Relaxed structures from a DFT study of these cases:
- tetrakis(dimethylamido)hafnium adsorbed on a full inhibitor layer of HCOOH (bound by HCOOH → CHO2* + ½ H2; 7.4 per nm²) on bare W(110)
- the reaction Hf(NMe2)4 → C8H23HfN4* + H* (by C-H scission; Hf(NMe2)4 = tetrakis(dimethylamido)hafnium) at a full inhibitor layer of HCOOH (bound by HCOOH → CHO2* + ½ H2; 7.4 per nm²) on bare W(110)
- the reaction Hf(NMe2)4 → Hf(NMe2)3* + NMe2* (Hf(NMe2)4 = tetrakis(dimethylamido)hafnium) at a full inhibitor layer of HCOOH (bound by HCOOH → CHO2* + ½ H2; 7.4 per nm²) on bare W(110)
- the reaction [CHO2]* + Hf(NMe2)4 → NMe2* + [CHO2]Hf(NMe2)3* (Hf(NMe2)4 = tetrakis(dimethylamido)hafnium) at a full inhibitor layer of HCOOH (bound by HCOOH → CHO2* + ½ H2; 7.4 per nm²) on bare W(110)
- tetrakis(dimethylamido)hafnium adsorbed on a full inhibitor layer of HCOOH (bound by HCOOH → CHO2* + ½ H2; 7.4 per nm²), less one molecule per cell, on bare W(110)
- the reaction Hf(NMe2)4 → C8H23HfN4* + H* (by C-H scission; Hf(NMe2)4 = tetrakis(dimethylamido)hafnium) at a full inhibitor layer of HCOOH (bound by HCOOH → CHO2* + ½ H2; 7.4 per nm²), less one molecule per cell, on bare W(110)
- the reaction Hf(NMe2)4 → Hf(NMe2)3* + NMe2* (Hf(NMe2)4 = tetrakis(dimethylamido)hafnium) at a full inhibitor layer of HCOOH (bound by HCOOH → CHO2* + ½ H2; 7.4 per nm²), less one molecule per cell, on bare W(110)
- the reaction [CHO2]* + Hf(NMe2)4 → NMe2* + [CHO2]Hf(NMe2)3* (Hf(NMe2)4 = tetrakis(dimethylamido)hafnium) at a full inhibitor layer of HCOOH (bound by HCOOH → CHO2* + ½ H2; 7.4 per nm²), less one molecule per cell, on bare W(110)

They can include metastable forms and reference structures, such as a clean host or a free molecule. Learned potentials proposed many of the starting structures, and made any amorphous part.

A slab (C18H34HfN4O20W84), relaxed in r2SCAN+rVV10 with the first 42 atoms held:
161
Lattice="12.9382 0 0 -5.9863 11.47 0 0 0 30" pbc="T T F"
W 3.862 0.273 6
W 11.586 0.819 6
W 6.373 1.365 6
W 1.159 1.912 6
W 8.883 2.458 6
W 3.669 3.004 6
W -1.545 3.55 6
W 6.179 4.096 6
W 0.965 4.643 6
W 8.69 5.189 6
W 3.476 5.735 6
W -1.738 6.281 6
W 5.986 6.827 6
W 0.772 7.374 6
W 8.497 7.92 6
W 3.283 8.466 6
W -1.931 9.012 6
W 5.793 9.558 6
W 0.579 10.104 6
W -4.635 10.651 6
W 3.09 11.197 6
W 0 0 8.235
W 7.724 0.546 8.235
W 2.51 1.092 8.235
W 10.235 1.639 8.235
W 5.021 2.185 8.235
W -0.193 2.731 8.235
W 7.531 3.277 8.235
W 2.317 3.823 8.235
W 10.042 4.37 8.235
W 4.828 4.916 8.235
W -0.386 5.462 8.235
W 7.338 6.008 8.235
W 2.124 6.554 8.235
W -3.09 7.101 8.235
W 4.635 7.647 8.235
W -0.579 8.193 8.235
W 7.145 8.739 8.235
W 1.931 9.285 8.235
W -3.283 9.832 8.235
W 4.441 10.378 8.235
W -0.772 10.924 8.235
W 3.862 0.268 10.456
W 11.594 0.825 10.458
W 6.361 1.352 10.473
W 1.165 1.91 10.469
W 8.886 2.455 10.46
W 3.664 2.999 10.469
W -1.541 3.55 10.466
W 6.176 4.092 10.469
W 0.961 4.647 10.472
W 8.693 5.187 10.457
W 3.468 5.736 10.464
W -1.748 6.277 10.459
W 5.989 6.825 10.453
W 0.773 7.369 10.461
W 8.493 7.925 10.463
W 3.283 8.469 10.474
W -1.926 9.023 10.472
W 5.789 9.567 10.459
W 0.585 10.113 10.473
W -4.625 10.651 10.473
W 3.082 11.199 10.468
W 7.521 3.287 12.645
W 4.834 4.907 12.65
W -0.571 8.141 12.581
W 7.135 8.726 12.649
W -0.006 0.049 12.658
W 7.734 0.517 12.672
W 2.503 1.093 12.691
W 10.205 1.678 12.66
W 5.036 2.129 12.673
W -0.233 2.743 12.675
W 2.356 3.815 12.676
W 9.998 4.384 12.664
W -0.355 5.465 12.691
W 7.311 6.023 12.653
W 2.149 6.529 12.689
W -3.094 7.077 12.664
W 4.638 7.671 12.652
W 1.958 9.286 12.676
W -3.307 9.838 12.69
W 4.473 10.385 12.658
W -0.764 10.883 12.802
H -0.012 8.312 14.495
O 9.971 1.668 14.746
O 5.269 2.317 14.749
O 7.319 3.199 14.74
O 5.052 5.037 14.745
O 7.091 5.952 14.738
O 4.449 7.615 14.734
O 7.279 8.767 14.745
N -0.862 10.293 14.732
O 4.746 10.506 14.739
O 12.743 0.008 14.755
O 7.986 0.629 14.777
O 2.484 1.356 14.767
O -0.297 2.975 14.754
O 2.403 3.592 14.769
O 9.893 4.585 14.754
O -0.339 5.214 14.793
O 2.448 6.6 14.779
O -3.19 6.817 14.764
O 2.006 9.308 14.78
O -3.612 9.652 14.758
H -1.74 8.413 15.131
C -0.767 8.903 15.098
C 8.97 1.189 15.334
C 2.456 2.472 15.345
C 6.301 2.741 15.326
C -0.34 4.082 15.35
C 6.063 5.53 15.32
C 9.75 5.692 15.333
C 3.483 7.06 15.328
C -4.63 9.188 15.331
C 5.748 10.997 15.325
H 4.557 0.616 15.669
C 2.348 9.534 15.939
C -1.218 11.056 15.914
H -0.296 8.781 16.08
H 3.156 10.232 16.151
H 8.955 1.255 16.431
H 2.479 2.467 16.442
H 6.315 2.709 16.422
H -0.382 4.057 16.445
H 6.04 5.593 16.416
H 9.611 5.679 16.42
H 3.554 6.989 16.42
H -4.619 9.158 16.428
H -2.105 10.625 16.397
H 5.735 11.005 16.423
H -0.381 11.022 16.631
H 1.569 5.446 16.877
O 1.804 8.96 16.969
H 3.196 4.851 17.104
H -2.28 7.899 17.531
C 2.275 5.106 17.646
H -1.722 5.439 17.885
H 1.876 4.182 18.09
H -1.252 9.096 18.32
C -1.669 8.086 18.425
Hf 1.297 7.732 18.488
N -0.613 7.101 18.578
N 2.495 6.127 18.66
C -1.133 5.763 18.754
H -0.319 5.05 18.895
H 4.479 5.577 19.123
H -2.334 8.094 19.301
H 3.502 9.24 19.369
H -1.788 5.705 19.635
C 3.51 5.748 19.615
H 3.242 4.818 20.135
N 1.59 8.82 20.152
C 2.877 9.484 20.237
H 2.771 10.578 20.265
H 3.64 6.529 20.366
H 3.434 9.178 21.134
H -0.229 8.626 21.163
C 0.733 9.128 21.274
H 0.55 10.209 21.357
H 1.18 8.799 22.222

A slab (C18H34HfN4O20W84), relaxed in r2SCAN+rVV10 with the first 42 atoms held:
161
Lattice="12.9382 0 0 -5.9863 11.47 0 0 0 30" pbc="T T F"
W 3.862 0.273 6
W 11.586 0.819 6
W 6.373 1.365 6
W 1.159 1.912 6
W 8.883 2.458 6
W 3.669 3.004 6
W -1.545 3.55 6
W 6.179 4.096 6
W 0.965 4.643 6
W 8.69 5.189 6
W 3.476 5.735 6
W -1.738 6.281 6
W 5.986 6.827 6
W 0.772 7.374 6
W 8.497 7.92 6
W 3.283 8.466 6
W -1.931 9.012 6
W 5.793 9.558 6
W 0.579 10.104 6
W -4.635 10.651 6
W 3.09 11.197 6
W 0 0 8.235
W 7.724 0.546 8.235
W 2.51 1.092 8.235
W 10.235 1.639 8.235
W 5.021 2.185 8.235
W -0.193 2.731 8.235
W 7.531 3.277 8.235
W 2.317 3.823 8.235
W 10.042 4.37 8.235
W 4.828 4.916 8.235
W -0.386 5.462 8.235
W 7.338 6.008 8.235
W 2.124 6.554 8.235
W -3.09 7.101 8.235
W 4.635 7.647 8.235
W -0.579 8.193 8.235
W 7.145 8.739 8.235
W 1.931 9.285 8.235
W -3.283 9.832 8.235
W 4.441 10.378 8.235
W -0.772 10.924 8.235
W 6.377 1.38 10.448
W -1.94 8.994 10.445
W 3.866 0.261 10.459
W 11.592 0.823 10.467
W 1.168 1.904 10.474
W 8.887 2.457 10.463
W 3.665 3.003 10.468
W -1.538 3.548 10.469
W 6.178 4.095 10.473
W 0.963 4.647 10.469
W 8.695 5.188 10.463
W 3.472 5.735 10.464
W -1.74 6.285 10.469
W 5.989 6.827 10.461
W 0.767 7.371 10.469
W 8.492 7.93 10.47
W 3.286 8.467 10.467
W 5.786 9.566 10.467
W 0.58 10.101 10.467
W -4.631 10.65 10.473
W 3.085 11.202 10.466
W -0.78 10.918 12.553
W 12.914 0.04 12.677
W 7.731 0.519 12.671
W 2.506 1.08 12.706
W 10.204 1.68 12.67
W 5.042 2.145 12.664
W -0.226 2.742 12.68
W 7.513 3.282 12.665
W 2.364 3.813 12.675
W 9.998 4.382 12.673
W 4.844 4.903 12.662
W -0.349 5.468 12.681
W 7.317 6.023 12.659
W 2.152 6.517 12.678
W -3.071 7.1 12.673
W 4.626 7.675 12.671
W -0.578 8.183 12.69
W 7.145 8.726 12.67
W 1.925 9.302 12.672
W -3.277 9.844 12.696
W 4.447 10.371 12.676
O 9.962 1.628 14.744
O 5.257 2.183 14.746
O 7.276 3.143 14.748
O 5.07 5.022 14.749
O 7.106 5.945 14.741
O 7.377 8.788 14.749
O 7.984 0.581 14.764
O 2.517 1.356 14.767
O -0.266 2.994 14.759
O 2.437 3.59 14.755
O 9.926 4.615 14.754
O -0.316 5.23 14.76
O 2.399 6.588 14.756
O -3.13 6.847 14.752
O 4.388 7.613 14.753
O -0.356 8.378 14.769
O 1.718 9.218 14.758
O -3.515 9.689 14.765
O 4.683 10.464 14.756
O 6.695 11.443 14.761
C 8.971 1.122 15.332
C 2.5 2.476 15.341
C 6.284 2.615 15.332
C -0.295 4.112 15.34
C 6.082 5.514 15.326
C 9.835 5.731 15.334
C 3.393 7.102 15.334
C 0.688 8.785 15.342
C -4.529 9.211 15.337
C 5.689 10.951 15.337
H 8.968 1.16 16.426
H 2.542 2.481 16.434
H 6.316 2.504 16.421
H -0.301 4.112 16.435
H 6.065 5.567 16.42
H 9.779 5.73 16.428
H 3.393 7.104 16.429
H 0.698 8.768 16.436
H -4.514 9.165 16.431
H 5.687 10.949 16.433
H -1.832 9.6 16.722
H 2.558 0.087 16.91
H 4.754 3.857 17.387
H 1.264 11.229 17.459
H 7.352 3.702 17.789
C -1.743 9.661 17.814
C 2.738 0.041 17.992
H -0.762 9.278 18.107
H 1.964 9.754 18.135
H -2.498 8.981 18.243
C 1.833 10.833 18.314
N -1.924 11.013 18.307
H 2.835 11.287 18.278
H 2.591 1.045 18.406
C 4.731 3.481 18.423
H -4.028 10.871 18.438
H 3.757 2.998 18.563
N 5.808 2.557 18.714
C 7.093 3.225 18.75
H 7.888 2.512 18.986
H 4.756 4.354 19.093
Hf 5.405 0.643 19.364
H 7.115 4.02 19.512
N 1.161 11.102 19.569
H 2.032 9.501 20.636
C 1.889 10.59 20.705
H 2.89 11.04 20.784
H -2.78 10.752 21.085
N 4.584 0.857 21.209
H 1.347 10.802 21.627
H 5.796 2.516 21.655
C 3.52 0.06 21.783
H 2.64 0.676 22.026
C 5.005 1.912 22.109
H 4.174 2.589 22.36
H -2.149 11.043 22.717
H 5.391 1.509 23.056

A slab (C18H34HfN4O20W84), relaxed in r2SCAN+rVV10 with the first 42 atoms held:
161
Lattice="12.9382 0 0 -5.9863 11.47 0 0 0 30" pbc="T T F"
W 3.862 0.273 6
W 11.586 0.819 6
W 6.373 1.365 6
W 1.159 1.912 6
W 8.883 2.458 6
W 3.669 3.004 6
W -1.545 3.55 6
W 6.179 4.096 6
W 0.965 4.643 6
W 8.69 5.189 6
W 3.476 5.735 6
W -1.738 6.281 6
W 5.986 6.827 6
W 0.772 7.374 6
W 8.497 7.92 6
W 3.283 8.466 6
W -1.931 9.012 6
W 5.793 9.558 6
W 0.579 10.104 6
W -4.635 10.651 6
W 3.09 11.197 6
W 0 0 8.235
W 7.724 0.546 8.235
W 2.51 1.092 8.235
W 10.235 1.639 8.235
W 5.021 2.185 8.235
W -0.193 2.731 8.235
W 7.531 3.277 8.235
W 2.317 3.823 8.235
W 10.042 4.37 8.235
W 4.828 4.916 8.235
W -0.386 5.462 8.235
W 7.338 6.008 8.235
W 2.124 6.554 8.235
W -3.09 7.101 8.235
W 4.635 7.647 8.235
W -0.579 8.193 8.235
W 7.145 8.739 8.235
W 1.931 9.285 8.235
W -3.283 9.832 8.235
W 4.441 10.378 8.235
W -0.772 10.924 8.235
W 6.377 1.38 10.448
W -1.94 8.994 10.444
W 3.867 0.262 10.46
W 11.593 0.823 10.468
W 1.169 1.904 10.474
W 8.889 2.456 10.463
W 3.665 3.003 10.469
W -1.538 3.546 10.47
W 6.178 4.097 10.472
W 0.963 4.646 10.47
W 8.695 5.189 10.463
W 3.471 5.735 10.465
W -1.74 6.284 10.469
W 5.989 6.828 10.462
W 0.766 7.37 10.469
W 8.492 7.929 10.47
W 3.286 8.467 10.468
W 5.786 9.565 10.467
W 0.579 10.101 10.468
W -4.63 10.649 10.472
W 3.084 11.201 10.466
W -0.78 10.92 12.556
W -0.019 0.041 12.673
W 7.727 0.518 12.67
W 2.51 1.079 12.708
W 10.202 1.679 12.675
W 5.046 2.15 12.664
W -0.226 2.739 12.681
W 7.52 3.284 12.655
W 2.364 3.811 12.677
W 10 4.381 12.672
W 4.842 4.906 12.658
W -0.35 5.465 12.682
W 7.316 6.024 12.661
W 2.149 6.517 12.677
W -3.073 7.096 12.673
W 4.625 7.678 12.673
W -0.581 8.182 12.687
W 7.146 8.725 12.67
W 1.922 9.301 12.675
W -3.273 9.841 12.694
W 4.447 10.37 12.674
O 5.273 2.226 14.741
O 7.304 3.16 14.731
O 5.062 5.028 14.743
O 7.099 5.948 14.744
O 7.968 0.57 14.758
O 2.528 1.349 14.77
O 9.951 1.607 14.753
O -0.269 2.989 14.759
O 2.432 3.582 14.757
O 9.929 4.61 14.753
O -0.316 5.226 14.76
O 2.395 6.586 14.754
O -3.134 6.842 14.751
O 4.381 7.617 14.756
O -0.374 8.366 14.762
O 7.382 8.796 14.751
O 1.694 9.217 14.759
O -3.504 9.685 14.761
O 4.703 10.462 14.751
O 6.711 11.449 14.754
C 8.964 1.085 15.338
C 2.505 2.469 15.345
C 6.307 2.65 15.32
C -0.296 4.107 15.34
C 6.071 5.518 15.325
C 9.835 5.726 15.333
C 3.388 7.098 15.334
C 0.656 8.801 15.343
C -4.521 9.217 15.337
C 5.709 10.951 15.332
H -1.35 10.334 16.141
H 5.687 0.273 16.289
H 8.965 1.066 16.435
H 2.549 2.475 16.44
H 6.362 2.538 16.407
H -0.3 4.106 16.436
H 6.048 5.569 16.42
H 9.78 5.724 16.428
H 3.391 7.09 16.43
H 0.632 8.845 16.438
H -4.507 9.18 16.432
H 5.712 10.941 16.428
H 3.564 9.929 16.808
C -1.071 11.164 16.804
H 4.019 0.326 16.895
H 7.601 3.868 17.548
H 2.27 9.071 17.64
C 3.131 9.722 17.795
H 5.139 3.419 17.904
H -1.619 8.837 18.031
N -0.593 10.683 18.094
H 10.471 0.625 18.244
H 8.765 2.814 18.348
H 3.873 9.155 18.38
C 7.777 3.268 18.456
N 2.723 10.917 18.501
N 6.761 2.256 18.648
C -1.51 9.725 18.673
C 5.442 2.842 18.794
H -2.518 10.152 18.801
H 4.683 2.063 18.94
Hf 6.905 0.234 18.996
C 9.834 0.191 19.032
H 7.818 3.97 19.304
H 9.491 1.024 19.661
H 5.389 3.526 19.654
H -1.159 9.399 19.655
H 4.489 11.028 19.663
H 1.784 9.564 20.945
N 0.725 11.377 20.995
H 5.657 1.674 21.418
C 1.279 10.217 21.662
C 6.052 0.792 21.929
H 0.498 9.626 22.164
H 5.212 0.296 22.439
H 2.014 10.501 22.432
H 6.742 1.145 22.711
